Relaxed point defects in MgMoO4 (C2/m)

Each is one defect in a periodic cell, named by the atoms that it adds and removes. Nearby atoms may have rearranged, and its site needn't be the most stable one. Unless it was free, the lattice is the bulk crystal's, which may come from another functional.

One Mg vacancy (Mg15Mo16O64), loosely relaxed in r2SCAN:
95
Lattice="-8.2762 0 -6.6548 2.0125 -9.2765 -6.7479 -2.0125 -9.2765 6.7479" pbc="T T T"
O -6.423 -10.803 -11.318
O -6.423 -7.949 -11.155
Mg -4.928 -9.327 -11.042
O -6.086 -5.888 -9.309
O -6.169 -12.65 -9.213
O -5.401 -9.362 -9.027
Mo -5.264 -9.316 -7.29
O -7.67 -14.965 -7.075
O 0.565 -9.544 -7.035
O -4.434 -4.643 -6.972
O -4.666 -13.913 -6.944
O -4.564 -10.828 -6.81
O -4.297 -7.937 -6.846
Mg -3.137 -12.234 -6.678
Mg -3.064 -6.34 -6.721
O -6.932 -3.25 -6.571
O -1.981 -10.596 -6.484
O -1.587 -7.692 -6.547
O -6.899 -6.099 -6.469
O -6.944 -12.291 -6.352
O -6.885 -9.195 -6.403
Mo -6.319 -13.875 -6.237
Mo -0.93 -9.257 -6.092
Mo -6.051 -4.646 -6.064
O -3.303 -6.027 -4.673
O -3.266 -3.244 -4.682
O -3.308 -15.341 -4.613
O -3.353 -12.546 -4.595
O -8.485 -10.607 -4.641
O -8.422 -7.791 -4.621
O -6.199 -14.204 -4.548
Mg -1.779 -13.953 -4.261
O -0.709 -9.303 -4.341
O -5.897 -4.581 -4.307
Mg -1.748 -4.637 -4.27
Mg -6.944 -9.206 -4.236
O -0.263 -6.021 -4.248
O -5.369 -17.279 -4.057
O -5.356 -1.399 -4.052
O -0.372 -12.501 -4
O -5.403 -10.579 -4.035
O -5.375 -7.894 -4.035
Mo 0.988 -6.929 -3.387
Mo -4.138 -16.305 -3.328
Mo -9.227 -11.591 -3.325
Mo 0.952 -11.591 -3.332
Mo -4.137 -11.536 -3.329
Mo -9.263 -6.929 -3.27
Mo -4.137 -6.907 -3.328
Mo -4.137 -2.39 -3.329
O -7.904 -12.501 -2.656
O -2.908 -17.281 -2.6
O -2.872 -10.579 -2.622
O -2.9 -7.894 -2.62
O -2.917 -1.401 -2.605
Mg -6.496 -13.953 -2.396
Mg -1.331 -9.207 -2.42
O -8.01 -6.023 -2.411
Mg -6.527 -4.637 -2.387
O -2.378 -4.582 -2.351
O -7.568 -9.303 -2.317
O -2.075 -14.204 -2.108
O -4.922 -12.546 -2.062
O -4.967 -15.341 -2.043
O 0.211 -10.606 -2.016
O 0.146 -7.79 -2.038
O -4.971 -6.026 -1.984
O -5.01 -3.243 -1.976
Mo -7.345 -9.258 -0.566
Mo -2.224 -4.647 -0.594
Mo -1.956 -13.873 -0.42
O -1.331 -12.289 -0.305
O -1.389 -9.196 -0.254
O -6.296 -10.598 -0.175
O -1.377 -6.1 -0.188
O -6.687 -7.694 -0.111
O -1.342 -3.252 -0.087
Mg -5.137 -12.234 0.02
Mg 0.001 -10.73 -0.001
Mg 0 -7.572 -0.001
Mg 0.001 -1.7 -0.001
Mg -5.211 -6.34 0.065
O -3.712 -10.826 0.153
O -3.976 -7.935 0.19
O -3.609 -13.912 0.287
O -3.841 -4.642 0.315
O -0.605 -14.964 0.419
O -8.84 -9.543 0.378
Mo -3.011 -9.316 0.633
O -2.874 -9.362 2.37
O -2.107 -12.649 2.556
O -2.188 -5.887 2.651
Mg -3.347 -9.327 4.385
O -1.853 -7.948 4.498
O -1.852 -10.803 4.661

One Mg vacancy (Mg15Mo16O64, charge -1, atomic moments summing to 0.9 μB), loosely relaxed in r2SCAN:
95
Lattice="-8.2762 0 -6.6548 2.0125 -9.2765 -6.7479 -2.0125 -9.2765 6.7479" pbc="T T T"
O -6.42 -10.758 -11.334
O -6.444 -7.913 -11.153
Mg -4.935 -9.278 -11.052
O -6.135 -12.633 -9.266
O -6.094 -5.881 -9.262
O -5.408 -9.367 -9.035
Mo -5.275 -9.31 -7.296
O -4.57 -13.908 -6.954
O 0.56 -9.517 -7.035
O -4.466 -4.64 -6.961
O -4.351 -7.9 -6.859
O -4.534 -10.799 -6.805
O -7.216 -15.127 -6.741
Mg -3.146 -12.26 -6.689
Mg -3.073 -6.321 -6.71
O -1.946 -10.652 -6.488
O -1.669 -7.754 -6.526
O -6.95 -3.239 -6.546
O -6.985 -12.334 -6.368
O -6.89 -9.229 -6.401
O -6.921 -6.099 -6.427
Mo -6.197 -13.856 -6.099
Mo -0.94 -9.284 -6.085
Mo -6.07 -4.639 -6.044
O -3.327 -6.033 -4.665
O -3.277 -3.221 -4.671
O -3.306 -15.34 -4.647
O -3.347 -12.53 -4.623
O -8.487 -10.628 -4.634
O -8.449 -7.844 -4.649
O -6.023 -14.073 -4.368
Mg -1.78 -13.939 -4.281
O -0.716 -9.334 -4.334
O -5.89 -4.562 -4.293
Mg -1.757 -4.631 -4.299
Mg -6.951 -9.238 -4.243
O -0.317 -6.031 -4.119
O -5.371 -17.239 -4.046
O -0.337 -12.496 -4.048
O -5.398 -10.595 -4.032
O -5.385 -7.917 -4.028
O -5.359 -1.36 -4.05
Mo 0.967 -11.579 -3.355
Mo -4.138 -16.255 -3.328
Mo -9.243 -11.579 -3.302
Mo -4.137 -11.563 -3.329
Mo -9.256 -6.924 -3.313
Mo -4.137 -6.933 -3.329
Mo 0.982 -6.924 -3.344
Mo -4.138 -2.353 -3.328
O -2.906 -17.24 -2.611
O -7.939 -12.496 -2.609
O -2.876 -10.596 -2.625
O -2.89 -7.917 -2.629
O -2.916 -1.361 -2.607
O -7.957 -6.033 -2.537
Mg -6.495 -13.937 -2.376
Mg -1.324 -9.238 -2.414
Mg -6.518 -4.631 -2.358
O -2.386 -4.562 -2.364
O -2.253 -14.075 -2.289
O -7.56 -9.335 -2.324
O -4.968 -15.338 -2.01
O -4.928 -12.53 -2.035
O 0.212 -10.628 -2.024
O 0.174 -7.843 -2.008
O -4.948 -6.034 -1.992
O -4.999 -3.221 -1.986
Mo -2.079 -13.858 -0.558
Mo -7.336 -9.286 -0.573
Mo -2.205 -4.639 -0.613
O -1.285 -12.34 -0.29
O -1.384 -9.23 -0.256
O -6.333 -10.657 -0.168
O -1.352 -6.099 -0.229
O -6.603 -7.758 -0.131
O -1.326 -3.238 -0.112
Mg -5.128 -12.258 0.032
Mg 0.001 -10.794 -0.001
Mg 0.001 -7.593 -0.001
Mg 0.001 -1.671 -0.001
O -1.065 -15.135 0.084
O -3.742 -10.797 0.148
Mg -5.202 -6.323 0.053
O -3.92 -7.897 0.2
O -3.706 -13.906 0.297
O -3.809 -4.641 0.305
O -8.837 -9.516 0.377
Mo -2.999 -9.308 0.639
O -2.867 -9.365 2.378
O -2.141 -12.631 2.608
O -2.18 -5.88 2.606
Mg -3.34 -9.278 4.394
O -1.831 -7.913 4.497
O -1.855 -10.757 4.677

One Mg vacancy (Mg15Mo16O64, charge +2, atomic moments summing to 1.7 μB), loosely relaxed in r2SCAN:
95
Lattice="-8.2762 0 -6.6548 2.0125 -9.2765 -6.7479 -2.0125 -9.2765 6.7479" pbc="T T T"
O -6.292 -7.897 -11.829
O -6.46 -10.725 -11.359
Mg -4.787 -9.532 -11.044
O -6.074 -6.177 -9.503
O -6.104 -12.67 -9.389
O -5.796 -8.919 -9.285
Mo -5.403 -9.121 -7.51
O -4.554 -10.611 -7.29
O -4.7 -13.849 -7.04
O 0.496 -9.551 -7.029
O -4.378 -7.817 -7.044
O -4.425 -4.653 -6.989
Mg -3.008 -6.275 -6.762
Mo -6.489 -13.964 -6.653
Mg -3.215 -12.154 -6.689
O -6.964 -12.323 -6.604
Mg -8.256 -10.712 -6.641
O -1.621 -7.743 -6.517
O -6.868 -6.106 -6.478
O -6.951 -3.285 -6.51
O -6.878 -9.117 -6.4
Mg -8.337 -7.484 -6.394
O -1.997 -10.529 -6.071
O -7.702 -16.652 -6.026
Mo -0.878 -9.201 -5.957
Mo -6.021 -4.661 -6.038
O -6.426 -14.438 -5.007
O -3.433 -12.559 -4.684
O -3.259 -6.066 -4.706
O -3.195 -3.289 -4.688
O -3.366 -15.361 -4.647
O -8.427 -10.615 -4.617
Mg -1.855 -13.919 -4.313
O -8.325 -7.568 -4.298
Mg -1.707 -4.686 -4.327
O -5.854 -4.638 -4.275
Mg -6.895 -9.197 -4.186
O -0.341 -8.884 -4.207
O -5.379 -17.379 -4.052
O -0.357 -12.48 -4.087
O -5.377 -10.574 -4.127
O -5.303 -7.914 -4.071
O -0.188 -6.115 -4.108
O -5.352 -1.538 -4.03
Mo -4.156 -16.342 -3.367
Mo -9.222 -11.639 -3.35
Mo 0.956 -11.595 -3.388
Mo -4.147 -11.547 -3.386
Mo 0.867 -7.185 -3.28
Mo -4.105 -6.907 -3.337
Mo -4.07 -2.464 -3.33
Mo -9.349 -6.846 -2.978
O -7.971 -12.658 -2.681
O -2.839 -10.595 -2.731
O -2.905 -17.261 -2.602
O -2.881 -7.897 -2.598
O -2.911 -1.418 -2.599
Mg -6.523 -14.006 -2.42
O -2.356 -4.758 -2.367
O -2.206 -13.914 -2.285
O -7.494 -9.393 -2.288
Mg -1.388 -9.24 -2.333
Mg -6.436 -4.587 -2.346
O -5.001 -15.344 -2.116
O -4.967 -12.536 -2.12
O 0.249 -10.589 -2.055
O -5.025 -6.066 -2.01
O -4.893 -3.282 -1.933
O 0.032 -7.621 -1.816
O -8.426 -5.864 -1.717
Mo -1.871 -13.694 -0.599
Mo -2.256 -4.649 -0.597
Mo -7.289 -9.357 -0.543
O -1.451 -12.053 -0.379
O -0.296 -14.517 -0.21
O -1.361 -9.143 -0.179
O -1.425 -3.188 -0.197
O -6.299 -10.711 -0.094
O -6.649 -7.789 -0.094
Mg -0.005 -1.75 -0.055
Mg -5.067 -12.276 -0.014
Mg -5.263 -6.32 0.04
O -1.379 -6.012 0.017
O -3.756 -10.736 0.085
O -3.94 -7.857 0.239
O -3.467 -14.002 0.282
O -3.865 -4.637 0.309
O -8.818 -9.631 0.376
Mo -3.024 -9.276 0.651
O -2.886 -9.388 2.387
O -2.108 -12.669 2.513
O -2.275 -5.901 2.877
Mg -3.401 -9.384 4.358
O -1.843 -10.837 4.635
O -1.92 -8.023 4.597

One Mg vacancy (Mg15Mo16O64, charge +4), loosely relaxed in r2SCAN:
95
Lattice="-8.2762 0 -6.6548 2.0125 -9.2765 -6.7479 -2.0125 -9.2765 6.7479" pbc="T T T"
O -6.16 -8.124 -11.553
O -6.405 -10.752 -11.382
Mg -4.677 -9.576 -11.029
O -6.024 -6.272 -9.416
O -6.032 -12.453 -9.205
O -5.738 -9.102 -9.223
Mo -5.349 -9.227 -7.46
O -4.459 -10.677 -7.168
O -4.994 -14.078 -7.035
O 0.626 -9.517 -7.05
O -4.379 -7.876 -7.012
O -4.381 -4.694 -6.986
Mg -3.015 -6.394 -6.752
Mg -3.047 -12.085 -6.674
Mg -8.264 -1.827 -6.674
O -6.88 -12.081 -6.459
O -1.566 -7.772 -6.535
O -6.92 -3.333 -6.504
O -6.885 -9.184 -6.433
O -6.845 -6.152 -6.383
Mo -6.57 -13.742 -6.242
O -1.849 -10.58 -6.126
Mo -0.788 -9.217 -5.984
Mo -5.979 -4.697 -6.025
O -6.741 -16.134 -5.88
O -7.99 -16.351 -5.638
O -3.375 -12.589 -4.686
O -3.243 -6.151 -4.705
O -3.129 -3.4 -4.703
O -3.406 -15.368 -4.64
O -8.426 -10.713 -4.597
O -8.416 -7.882 -4.573
O -6.345 -13.944 -4.536
Mg -1.824 -13.934 -4.338
Mg -6.822 -9.339 -4.305
Mg -1.655 -4.803 -4.289
O -5.727 -4.585 -4.274
O -5.319 -10.635 -4.17
O -0.377 -8.965 -4.22
O -0.058 -6.18 -4.174
O -5.271 -1.652 -4.129
O -5.198 -17.516 -3.955
O -0.189 -12.639 -4.029
O -5.395 -7.903 -4.02
Mo -4.124 -11.603 -3.379
Mo 0.995 -11.559 -3.353
Mo -4.047 -2.589 -3.357
Mo -4.045 -16.382 -3.306
Mo -9.203 -11.682 -3.289
Mo 0.956 -7.269 -3.303
Mo -4.155 -6.911 -3.324
O -8.132 -5.729 -2.875
O -2.849 -10.634 -2.716
O -2.705 -17.206 -2.555
O -8.003 -12.711 -2.577
O -2.975 -7.926 -2.571
O -2.901 -1.507 -2.645
Mg -6.463 -14.02 -2.396
Mg -1.437 -9.243 -2.38
O -2.406 -4.832 -2.381
Mg -6.506 -4.557 -2.386
O -2.112 -13.921 -2.267
O -7.272 -9.707 -2.27
O -4.931 -15.401 -2.078
O -4.929 -12.546 -2.055
O 0.136 -10.608 -2.064
O -5.056 -6.035 -1.993
O 0.026 -7.734 -1.892
O -4.92 -3.307 -1.918
O -9.53 -7.93 -1.824
Mo -8.032 -8.799 -1.013
Mo -1.813 -13.674 -0.589
Mo -2.256 -4.692 -0.618
O -6.863 -7.636 -0.503
O -1.581 -12.004 -0.349
O -1.413 -3.223 -0.275
O -0.088 -14.29 -0.203
O -1.535 -9.179 -0.215
Mg -4.89 -12.492 0.017
Mg -0.074 -10.656 -0.005
Mg -5.331 -6.265 0.039
O -1.359 -6.044 -0.013
Mg -0.034 -7.537 0.09
O -4.114 -10.654 0.223
O -3.381 -14.05 0.285
O -4.076 -7.827 0.28
O -3.866 -4.638 0.299
O -8.594 -9.748 0.361
Mo -3.167 -9.249 0.668
O -2.858 -9.26 2.404
O -2.153 -12.685 2.645
O -2.443 -6.159 2.686
Mo -1.002 -6.894 3.267
Mg -3.417 -9.484 4.362
O -1.72 -10.699 4.679

One Mg vacancy (Mg15Mo16O64, charge +1, atomic moments summing to 0.9 μB), loosely relaxed in r2SCAN:
95
Lattice="-8.2762 0 -6.6548 2.0125 -9.2765 -6.7479 -2.0125 -9.2765 6.7479" pbc="T T T"
O -5.949 -7.989 -11.516
O -6.398 -10.77 -11.372
Mg -4.692 -9.53 -11.015
Mo -7.223 -11.615 -10.003
Mo -7.256 -7.22 -10.047
O -6.017 -6.205 -9.421
O -5.932 -12.487 -9.234
O -5.696 -9.085 -9.212
Mo -5.345 -9.209 -7.449
O -4.359 -10.602 -7.186
O 0.64 -9.552 -7.065
O -4.475 -13.818 -6.994
O -4.444 -7.811 -6.996
O -4.45 -4.719 -6.941
Mg -3.091 -12.182 -6.714
Mg -3.021 -6.379 -6.724
Mg -8.239 -1.837 -6.661
O -1.671 -7.884 -6.575
O -7.146 -14.757 -6.525
O -6.955 -3.373 -6.46
O -6.724 -12.036 -6.371
O -6.882 -9.233 -6.423
O -6.887 -6.213 -6.429
O -1.769 -10.692 -6.151
O -8.1 -16.941 -6.061
Mo -6.047 -13.593 -5.996
Mo -0.791 -9.267 -6.019
Mo -6.04 -4.764 -6.001
O -3.366 -12.489 -4.754
O -3.349 -15.36 -4.661
O -3.258 -6.172 -4.683
O -8.443 -7.872 -4.587
O -3.177 -3.385 -4.641
O -8.426 -10.711 -4.528
Mg -1.843 -13.87 -4.356
O -0.343 -8.97 -4.283
Mg -1.674 -4.817 -4.327
O -5.817 -4.704 -4.256
O -5.856 -13.76 -4.232
Mg -6.836 -9.358 -4.214
O -0.05 -6.156 -4.22
O -5.357 -7.969 -4.061
O -5.277 -1.576 -4.068
O -5.208 -17.442 -3.979
O -0.121 -12.69 -4.045
O -5.318 -10.667 -3.98
Mo -4.053 -16.327 -3.319
Mo -9.238 -11.699 -3.259
Mo -4.104 -11.701 -3.292
Mo -4.129 -6.99 -3.322
Mo -3.986 -2.458 -3.326
O -8.104 -5.828 -2.758
O -2.859 -10.664 -2.656
O -2.796 -1.39 -2.659
O -2.731 -17.192 -2.601
O -2.918 -7.999 -2.594
O -2.567 -13.506 -2.513
O -8.044 -12.72 -2.524
Mg -1.364 -9.301 -2.404
O -2.314 -4.938 -2.381
Mg -6.431 -13.972 -2.346
Mg -6.437 -4.605 -2.323
O -7.365 -9.275 -2.154
O 0.173 -10.669 -2.078
O -4.906 -15.396 -2.026
O 0.097 -7.777 -1.974
O -5.014 -6.122 -1.995
O -5.018 -12.462 -1.893
O -4.768 -3.302 -1.95
O -1.265 -15.217 -0.82
Mo -2.16 -13.801 -0.801
Mo -8.225 -8.569 -0.815
Mo -2.181 -4.757 -0.627
O -1.335 -3.282 -0.302
O -1.239 -12.447 -0.176
O -1.492 -9.286 -0.233
O -7.105 -7.442 -0.161
Mg -0.023 -10.883 0.015
Mg -0.016 -7.65 0.043
Mg -5.293 -6.255 0.037
O -1.322 -6.133 -0.006
Mg -4.988 -12.49 0.096
O -4.068 -7.887 0.214
O -3.664 -14.033 0.295
O -4.054 -10.714 0.316
O -3.765 -4.682 0.295
O -8.542 -9.818 0.386
Mo -3.122 -9.275 0.656
O -2.813 -9.194 2.386
O -2.233 -12.665 2.709
O -2.424 -6.088 2.692
Mo -1.025 -6.901 3.284
Mg -3.309 -9.332 4.381
O -1.719 -10.701 4.701
O -1.478 -7.956 4.76

One Mg vacancy (Mg15Mo16O64, charge +3, atomic moments summing to 0.9 μB), loosely relaxed in r2SCAN:
95
Lattice="-8.2762 0 -6.6548 2.0125 -9.2765 -6.7479 -2.0125 -9.2765 6.7479" pbc="T T T"
O -6.187 -8.098 -11.527
O -6.415 -10.769 -11.374
Mg -4.7 -9.54 -11.04
Mo -7.272 -11.59 -10.01
O -6.027 -6.234 -9.396
O -6.015 -12.472 -9.204
O -5.706 -9.092 -9.21
Mo -5.335 -9.225 -7.451
O -4.452 -10.68 -7.151
O 0.633 -9.503 -7.052
O -5 -14.131 -7.026
O -4.365 -7.874 -6.997
O -4.385 -4.682 -6.979
Mg -3.028 -12.078 -6.674
Mg -3.011 -6.379 -6.741
Mg -8.253 -1.811 -6.673
O -6.9 -12.154 -6.463
O -1.56 -7.761 -6.539
O -6.936 -3.347 -6.522
O -6.879 -9.201 -6.434
O -6.833 -6.166 -6.37
Mo -6.577 -13.812 -6.224
O -6.828 -16.161 -6.08
O -1.837 -10.57 -6.118
Mo -0.776 -9.201 -5.983
Mo -5.985 -4.696 -6.021
O -8.096 -16.321 -5.681
O -3.368 -12.589 -4.689
O -3.253 -6.149 -4.691
O -3.138 -3.373 -4.687
O -3.395 -15.359 -4.642
O -8.425 -10.714 -4.605
O -8.422 -7.898 -4.587
O -6.337 -13.971 -4.523
Mg -1.817 -13.949 -4.336
Mg -6.833 -9.345 -4.289
Mg -1.67 -4.792 -4.285
O -5.743 -4.559 -4.275
O -5.333 -10.652 -4.159
O -0.385 -8.948 -4.223
O -0.07 -6.159 -4.155
O -5.3 -1.628 -4.122
O -5.209 -17.481 -3.977
O -0.18 -12.676 -4.032
O -5.396 -7.936 -4.022
Mo -4.12 -11.607 -3.381
Mo -4.053 -16.368 -3.312
Mo -9.207 -11.677 -3.295
Mo 0.971 -7.239 -3.308
Mo -4.155 -6.944 -3.321
Mo -4.07 -2.558 -3.349
O -8.11 -5.744 -2.889
O -2.845 -10.631 -2.728
O -2.717 -17.205 -2.569
O -8 -12.693 -2.571
O -2.963 -7.948 -2.559
O -2.929 -1.475 -2.629
Mg -6.468 -14.015 -2.392
Mg -1.414 -9.248 -2.384
O -2.351 -4.813 -2.364
Mg -6.489 -4.572 -2.375
O -2.138 -13.908 -2.275
O -7.328 -9.683 -2.266
O -4.932 -15.39 -2.074
O 0.146 -10.63 -2.076
O -4.92 -12.544 -2.048
O -5.026 -6.039 -2.009
O 0.052 -7.751 -1.895
O -4.922 -3.295 -1.911
O -9.521 -7.927 -1.834
Mo -8.008 -8.756 -0.969
Mo -1.845 -13.649 -0.593
Mo -2.234 -4.683 -0.605
O -6.743 -7.711 -0.466
O -1.616 -11.977 -0.356
O -0.154 -14.275 -0.194
O -1.513 -9.191 -0.219
O -1.414 -3.206 -0.245
Mg -4.904 -12.476 0.033
Mg -0.054 -10.688 -0.015
Mg -5.307 -6.276 0.03
O -1.33 -6.031 0.009
Mg -0.024 -7.55 0.08
O -4.134 -10.629 0.202
O -3.414 -14.031 0.29
O -4.011 -7.802 0.294
O -3.857 -4.641 0.294
O -8.59 -9.757 0.36
Mo -3.146 -9.251 0.662
O -2.847 -9.284 2.4
O -2.133 -12.691 2.615
O -2.441 -6.174 2.699
Mo -0.991 -6.907 3.267
Mg -3.428 -9.479 4.356
O -1.769 -10.73 4.665

One Mg vacancy (Mg31Mo32O128, charge -2), relaxed in r2SCAN:
191
Lattice="-4.0249 0 13.4957 8.2762 9.2765 6.6548 -8.2762 9.2765 -6.6548" pbc="T T T"
Mg -6.95 9.295 -4.31
O -5.338 7.94 -4.031
O -5.377 10.619 -4.013
Mo -4.141 11.613 -3.32
O -7.443 9.15 -2.293
O -4.982 6.08 -1.986
O -4.956 12.511 -1.984
Mo -2.203 4.778 -0.661
Mo -7.302 9.239 -0.554
Mo -2.186 13.907 -0.626
O -1.373 9.318 -0.255
O -1.284 3.434 -0.24
O -1.385 6.262 -0.219
O -1.33 12.461 -0.191
O -1.318 15.327 -0.169
O -6.454 10.702 -0.143
Mg 0 7.655 -0.001
O -6.471 7.805 -0.038
Mg 0 10.948 -0.001
Mg -5.166 12.261 0.044
Mg 0 16.911 -0.001
Mg -5.137 6.291 0.062
O -3.844 7.879 0.235
O -3.814 10.755 0.247
O -3.802 4.679 0.313
O -8.915 9.262 0.344
O -3.78 13.914 0.306
Mo -2.966 9.305 0.675
O -0.183 10.71 2.039
O -5.33 6.068 2.105
O -0.197 7.912 2.054
O -5.34 12.503 2.086
O -0.168 17.092 2.058
O -0.208 1.35 2.243
Mg -3.769 4.63 2.418
O 2.432 4.754 2.423
O -2.764 9.302 2.422
Mg 1.354 9.294 2.391
Mg -3.806 13.924 2.434
O 2.373 13.922 2.373
Mg -8.979 9.292 2.497
O -2.278 3.298 2.636
O 2.873 7.94 2.618
O 2.895 10.632 2.609
O -2.24 6 2.675
O -7.398 7.943 2.729
O -7.394 10.615 2.72
O -2.246 12.584 2.662
O -2.271 15.258 2.68
Mo 4.115 6.944 3.32
Mo -1.011 2.362 3.407
Mo -6.145 6.97 3.431
Mo -1.005 6.996 3.379
Mo -6.153 11.604 3.424
Mo -1.003 11.601 3.373
Mo -1.014 16.235 3.384
O 0.24 3.363 4.118
O 0.249 6.038 4.098
O -4.899 7.956 4.143
O -4.899 10.63 4.132
O 0.244 12.576 4.086
O 0.208 15.229 4.107
Mg 1.78 4.654 4.304
O 0.758 9.331 4.329
Mg 1.793 13.932 4.318
O -4.383 4.656 4.368
O -9.567 9.204 4.414
Mg -3.359 9.293 4.36
O -4.393 13.895 4.374
O -1.838 1.434 4.739
O 3.321 6.068 4.687
O -1.833 7.891 4.715
O -1.83 10.708 4.706
O -6.967 12.506 4.75
O 3.316 12.506 4.657
O -1.821 17.138 4.723
O -6.956 6.047 4.75
Mo -4.183 4.652 6.112
Mo 0.956 9.296 6.075
Mo -4.193 13.908 6.119
Mo -9.342 9.257 6.165
O 6.815 9.054 6.361
O -3.329 3.208 6.54
O 1.758 4.648 6.462
O 1.748 7.815 6.491
O -3.38 9.31 6.496
O 1.855 10.706 6.536
O 1.758 13.914 6.451
O -3.33 15.35 6.542
O -3.327 6.098 6.55
O -8.368 7.867 6.563
O -8.548 10.751 6.6
O -3.337 12.464 6.565
Mg -2.012 1.658 6.747
Mg 3.12 6.311 6.704
Mg -2.013 7.632 6.746
Mg -2.012 10.945 6.747
Mg 3.204 12.255 6.705
Mg -2.013 16.899 6.747
Mg -7.143 6.31 6.79
Mg -7.229 12.254 6.789
O -0.699 6.097 6.942
O 4.344 7.87 6.931
O 4.528 10.755 6.893
O -0.685 12.461 6.931
O -0.699 15.347 6.95
O -0.693 3.207 6.956
O -5.782 4.647 7.032
O -5.773 7.816 7.004
O -0.645 9.309 6.997
O -5.879 10.707 6.956
O -5.783 13.913 7.042
O -10.838 9.051 7.133
Mo 5.318 9.26 7.329
Mo 0.159 4.653 7.382
Mo -4.98 9.297 7.419
Mo 0.168 13.907 7.375
O 2.933 6.047 8.743
O 2.941 12.506 8.744
O -2.185 1.434 8.756
O -7.345 6.067 8.807
O -2.192 7.891 8.777
O -2.195 10.707 8.789
O -7.342 12.504 8.837
O -2.203 17.138 8.77
O 0.359 4.659 9.126
O 5.542 9.207 9.08
Mg -0.665 9.292 9.134
O 0.368 13.898 9.12
Mg -5.804 4.653 9.19
O -4.782 9.334 9.165
Mg -5.818 13.931 9.175
O -4.262 3.364 9.374
O -4.275 6.039 9.397
O 0.878 7.958 9.351
O 0.871 10.632 9.361
O -4.266 12.578 9.407
O -4.235 15.231 9.386
Mo -3.012 2.362 10.087
Mo -3.02 6.996 10.114
Mo 2.122 6.97 10.064
Mo -3.02 11.602 10.12
Mo 2.127 11.603 10.07
Mo -3.011 16.235 10.109
Mo -8.14 6.944 10.172
O -1.784 6.001 10.818
O 3.377 7.94 10.766
O 3.366 10.612 10.773
O -1.776 12.583 10.831
O -1.756 15.256 10.812
O -1.746 3.299 10.859
O -6.898 7.942 10.871
O -6.918 10.634 10.89
Mg 4.955 9.292 10.997
Mg -0.256 4.632 11.076
O -6.458 4.747 11.07
Mg -5.377 9.294 11.104
O -1.258 9.299 11.072
O -6.398 13.919 11.12
Mg -0.218 13.925 11.059
O -3.816 1.352 11.251
O 1.306 6.068 11.39
O -3.827 7.913 11.439
O 1.314 12.503 11.408
O -3.856 17.093 11.435
O -3.841 10.711 11.456
Mo -1.058 9.302 12.819
O 4.89 9.262 13.15
O -0.224 4.68 13.182
O -0.209 10.75 13.249
O -0.245 13.914 13.188
O -0.186 7.873 13.26
Mg 1.111 6.289 13.433
Mg 1.141 12.26 13.449
O 2.444 7.805 13.533
O 2.429 10.702 13.635
O -2.671 6.228 13.699
O -2.652 9.314 13.749
O -2.689 12.454 13.687
O -2.714 15.32 13.657
O -2.719 3.395 13.751
Mo 3.277 9.239 14.048
Mo -1.839 13.905 14.119
Mo -1.826 4.762 14.154
O 0.959 6.078 15.481
O 0.93 12.511 15.477
O 3.419 9.152 15.786
Mo 0.118 11.614 16.816
O 1.313 7.942 17.522
O 1.357 10.624 17.511
Mg 2.927 9.295 17.804

One Mo vacancy (Mg16Mo15O64, charge -4), loosely relaxed in r2SCAN:
95
Lattice="-8.2762 0 -6.6548 2.0125 -9.2765 -6.7479 -2.0125 -9.2765 6.7479" pbc="T T T"
O -6.518 -10.804 -11.56
Mg -5.409 -9.061 -11.207
Mo -7.254 -11.455 -10.003
O -6.012 -12.513 -9.381
O -5.692 -9.631 -9.371
O -7.413 -8.133 -8.176
Mo -5.742 -9.047 -7.654
O 0.656 -9.422 -7.272
O -4.684 -7.673 -7.316
O -4.688 -10.395 -7.044
O -4.614 -14.17 -6.887
O -4.536 -4.676 -6.907
Mg -3.101 -6.457 -6.69
Mg -3.124 -11.542 -6.643
Mg -8.147 -10.997 -6.47
O -7.095 -15.507 -6.393
Mg -8.098 -7.666 -6.423
O -6.914 -3.188 -6.382
O -6.908 -12.622 -6.31
O -1.529 -10.449 -6.319
O -6.883 -9.379 -6.101
O -1.584 -7.727 -6.077
O -6.927 -6 -6.015
Mo -6.153 -14.124 -5.922
Mo -6.014 -4.545 -5.832
Mo -0.496 -9.076 -5.734
O 1.149 -8.141 -5.219
O -3.191 -12.395 -4.751
O -3.371 -6.071 -4.685
O -3.424 -3.264 -4.705
O -3.298 -15.381 -4.575
O -8.419 -7.88 -4.477
O -8.381 -10.917 -4.448
Mg -1.839 -4.529 -4.428
Mg -1.785 -13.844 -4.251
O -5.849 -14.2 -4.173
O -5.715 -17.118 -4.1
Mg -6.736 -9.456 -4.148
O -5.765 -4.311 -4.076
O -0.531 -9.664 -4.009
O -5.37 -1.318 -4.019
O -0.218 -12.532 -3.936
O -5.168 -10.713 -3.93
O -5.114 -8.072 -3.863
Mo -4.329 -16.302 -3.391
Mo -4.272 -2.426 -3.316
Mo -3.907 -11.675 -3.202
Mo -3.941 -6.967 -3.223
Mo -9.268 -6.926 -3.241
O -3.22 -17.455 -2.758
O -2.934 -1.535 -2.669
O -2.572 -7.841 -2.565
O -2.804 -10.575 -2.471
O -8.038 -5.939 -2.482
O -8.062 -12.934 -2.402
O -2.408 -4.932 -2.443
O -2.591 -13.425 -2.33
O -7.321 -9.188 -2.254
Mg -6.342 -13.855 -2.25
Mg -0.89 -9.128 -2.175
Mg -6.508 -4.559 -2.193
O -4.945 -15.392 -1.958
O -4.918 -6.098 -1.964
O -5.003 -12.436 -1.939
O 0.307 -10.783 -1.796
O -5.028 -3.135 -1.776
O -1.285 -15.301 -0.859
Mo -2.142 -4.849 -0.677
Mo -2.185 -13.835 -0.561
Mo -7.302 -9.288 -0.507
O -1.271 -3.397 -0.335
Mg -0.205 -16.916 -0.231
O -1.282 -12.411 -0.151
O -1.208 -6.248 -0.227
O -6.517 -10.774 -0.065
O -1.316 -9.289 -0.122
Mg -0.046 -1.737 -0.132
O -3.915 -13.939 0.147
Mg -5.156 -12.256 0.053
O -6.429 -7.894 0.07
O -3.799 -7.856 0.092
Mg -5.126 -6.319 0.103
O -3.838 -10.733 0.231
O -8.949 -9.26 0.267
O -3.641 -4.854 0.339
Mo -2.972 -9.285 0.644
O -2.035 -14.316 1.559
O -0.897 -13.868 2.358
O -2.872 -9.171 2.383
O -2.712 -12.215 2.73
O -2.256 -5.948 2.703
Mo -1.024 -12.034 3.291
Mg -3.316 -9.628 4.273
O -1.776 -7.988 4.6
O -1.641 -10.943 4.67
